Relaxed surfaces of Sb2Ni2Mg5Te4Zn (R3m)

Miller indices refer to the conventional cell with roughly a = 4.2 Å, c = 62.0 Å. A slab's termination, or an adsorbate's site, needn't be the most stable one. Unless it was free, the lattice is the bulk crystal's, which may come from another functional.

A (0 1 -1 20) slab with H added as an adsorbate (HMg40Ni16Sb16Te32Zn8), relaxed in RPBE with the first 68 atoms held:
113
Lattice="8.6037 0 0 0 32.4737 0 0 0 23.0108" pbc="T T F"
Te 0 31.257 5.747
Te 4.302 31.257 5.747
Sb 0 25.421 6.22
Sb 4.302 25.421 6.22
Te 0 8.872 6.266
Te 4.302 8.872 6.266
Zn 0 28.456 6.286
Zn 4.302 28.456 6.286
Mg 2.151 0.522 6.477
Mg 6.453 0.522 6.477
Ni 2.151 26.911 6.497
Ni 6.453 26.911 6.497
Mg 0 22.477 6.613
Mg 4.302 22.477 6.613
Te 0 3.095 6.813
Te 4.302 3.095 6.813
Mg 0 5.951 6.894
Mg 4.302 5.951 6.894
Sb 0 19.414 6.867
Sb 4.302 19.414 6.867
Ni 2.151 20.81 6.898
Ni 6.453 20.81 6.898
Mg 2.151 10.637 6.964
Mg 6.453 10.637 6.964
Te 0 13.067 7.29
Te 4.302 13.067 7.29
Mg 0 15.837 7.524
Mg 4.302 15.837 7.524
Te 2.151 28.648 8.31
Te 6.453 28.648 8.31
Zn 2.151 25.508 8.437
Zn 6.453 25.508 8.437
Ni 0 24.143 8.744
Ni 4.302 24.143 8.744
Mg 0 30.634 8.739
Mg 4.302 30.634 8.739
Te 2.151 6.288 8.751
Te 6.453 6.288 8.751
Sb 2.151 22.56 8.792
Sb 6.453 22.56 8.792
Mg 2.151 3.25 8.999
Mg 6.453 3.25 8.999
Ni 0 17.979 9.136
Ni 4.302 17.979 9.136
Mg 2.151 19.537 9.059
Mg 6.453 19.537 9.059
Mg 0 8.33 9.247
Mg 4.302 8.33 9.247
Te 2.151 0.257 9.301
Te 6.453 0.257 9.301
Sb 2.151 16.518 9.33
Sb 6.453 16.518 9.33
Mg 2.151 13.389 9.47
Mg 6.453 13.389 9.47
Te 2.151 10.42 9.801
Te 6.453 10.42 9.801
Te 0 25.799 10.71
Te 4.302 25.799 10.71
Zn 0 22.658 10.837
Zn 4.302 22.658 10.837
Ni 2.151 21.293 11.144
Ni 6.453 21.293 11.144
Mg 2.151 27.784 11.139
Mg 6.453 27.784 11.139
Te 0 3.438 11.151
Te 4.302 3.438 11.151
Sb 0 19.71 11.192
Sb 4.302 19.71 11.192
Mg 4.323 16.646 11.494
Mg 0.012 16.69 11.529
Mg 4.299 0.47 11.575
Mg 8.602 0.471 11.574
Ni 2.162 15.095 11.609
Ni 6.474 15.089 11.603
Te 4.301 29.935 11.645
Te 8.602 29.935 11.645
Mg 2.153 5.276 11.875
Mg 6.453 5.276 11.876
Mg 4.306 10.447 11.872
Mg 8.603 10.431 11.879
Sb 0.012 13.681 11.885
Sb 4.312 13.656 11.88
Te 0.004 7.486 12.147
Te 4.307 7.495 12.148
Te 2.182 22.868 13.213
Te 6.453 22.855 13.235
Zn 6.447 19.91 13.329
Ni 4.287 18.395 13.364
Zn 2.139 19.924 13.391
Ni 8.597 18.492 13.493
Mg 0.001 25.308 13.484
Mg 4.309 25.304 13.483
Mg 2.149 30.107 13.507
Mg 6.451 30.11 13.506
Te 2.148 0.584 13.735
Te 6.45 0.586 13.735
Sb 2.181 16.888 13.654
Sb 6.479 16.958 13.669
Ni 0.012 12.025 13.822
Ni 4.312 12.022 13.837
Mg 2.166 13.726 13.95
Mg 6.462 13.722 13.935
Mg 0.003 3.014 14.011
Mg 4.306 3.012 14.012
Mg 2.156 7.756 14.036
Mg 6.459 7.761 14.037
Te 2.155 27.188 14.116
Te 6.455 27.191 14.118
Sb 2.157 10.764 14.313
Sb 6.468 10.768 14.329
H 0.577 19.728 14.294
Te 2.155 4.834 14.756
Te 6.456 4.836 14.756

A (0 1 -1 20) slab with H added as an adsorbate (HMg40Ni16Sb16Te32Zn8), relaxed in RPBE with the first 68 atoms held:
113
Lattice="8.6037 0 0 0 32.4737 0 0 0 23.0108" pbc="T T F"
Te 0 31.257 5.747
Te 4.302 31.257 5.747
Sb 0 25.421 6.22
Sb 4.302 25.421 6.22
Te 0 8.872 6.266
Te 4.302 8.872 6.266
Zn 0 28.456 6.286
Zn 4.302 28.456 6.286
Mg 2.151 0.522 6.477
Mg 6.453 0.522 6.477
Ni 2.151 26.911 6.497
Ni 6.453 26.911 6.497
Mg 0 22.477 6.613
Mg 4.302 22.477 6.613
Te 0 3.095 6.813
Te 4.302 3.095 6.813
Mg 0 5.951 6.894
Mg 4.302 5.951 6.894
Sb 0 19.414 6.867
Sb 4.302 19.414 6.867
Ni 2.151 20.81 6.898
Ni 6.453 20.81 6.898
Mg 2.151 10.637 6.964
Mg 6.453 10.637 6.964
Te 0 13.067 7.29
Te 4.302 13.067 7.29
Mg 0 15.837 7.524
Mg 4.302 15.837 7.524
Te 2.151 28.648 8.31
Te 6.453 28.648 8.31
Zn 2.151 25.508 8.437
Zn 6.453 25.508 8.437
Ni 0 24.143 8.744
Ni 4.302 24.143 8.744
Mg 0 30.634 8.739
Mg 4.302 30.634 8.739
Te 2.151 6.288 8.751
Te 6.453 6.288 8.751
Sb 2.151 22.56 8.792
Sb 6.453 22.56 8.792
Mg 2.151 3.25 8.999
Mg 6.453 3.25 8.999
Ni 0 17.979 9.136
Ni 4.302 17.979 9.136
Mg 2.151 19.537 9.059
Mg 6.453 19.537 9.059
Mg 0 8.33 9.247
Mg 4.302 8.33 9.247
Te 2.151 0.257 9.301
Te 6.453 0.257 9.301
Sb 2.151 16.518 9.33
Sb 6.453 16.518 9.33
Mg 2.151 13.389 9.47
Mg 6.453 13.389 9.47
Te 2.151 10.42 9.801
Te 6.453 10.42 9.801
Te 0 25.799 10.71
Te 4.302 25.799 10.71
Zn 0 22.658 10.837
Zn 4.302 22.658 10.837
Ni 2.151 21.293 11.144
Ni 6.453 21.293 11.144
Mg 2.151 27.784 11.139
Mg 6.453 27.784 11.139
Te 0 3.438 11.151
Te 4.302 3.438 11.151
Sb 0 19.71 11.192
Sb 4.302 19.71 11.192
Mg 0 16.636 11.504
Mg 4.302 16.643 11.49
Mg 4.299 0.473 11.576
Mg 8.601 0.469 11.577
Ni 2.136 15.068 11.615
Ni 6.467 15.068 11.615
Te 4.299 29.936 11.643
Te 8.601 29.934 11.643
Sb 0 13.619 11.728
Mg 2.149 5.283 11.865
Mg 6.455 5.284 11.864
Mg 4.301 10.429 11.875
Mg 0.001 10.486 11.914
Sb 4.302 13.663 11.918
Te 0 7.513 12.132
Te 4.301 7.478 12.126
Te 2.155 22.855 13.233
Te 6.457 22.855 13.233
Zn 2.149 19.882 13.294
Zn 6.454 19.882 13.294
Ni 0 18.378 13.378
Ni 4.302 18.377 13.378
Mg 4.299 25.295 13.482
Mg 8.601 25.295 13.482
Mg 2.148 30.109 13.506
Mg 6.45 30.109 13.506
Te 2.147 0.584 13.733
Te 6.45 0.584 13.733
Sb 2.155 16.939 13.665
Sb 6.448 16.939 13.666
Ni 4.301 12.01 13.849
Mg 0.001 3.018 14.01
Mg 4.303 3.026 14.009
Mg 2.153 7.759 14.02
Mg 6.449 7.759 14.019
Ni -0.001 12.144 13.956
Mg 2.087 13.715 13.956
Mg 6.515 13.715 13.955
Te 2.149 27.187 14.109
Te 6.451 27.187 14.109
Sb 2.147 10.736 14.305
Sb 6.456 10.737 14.304
Te 2.149 4.841 14.749
Te 6.455 4.841 14.749
H 0.001 13.518 14.691
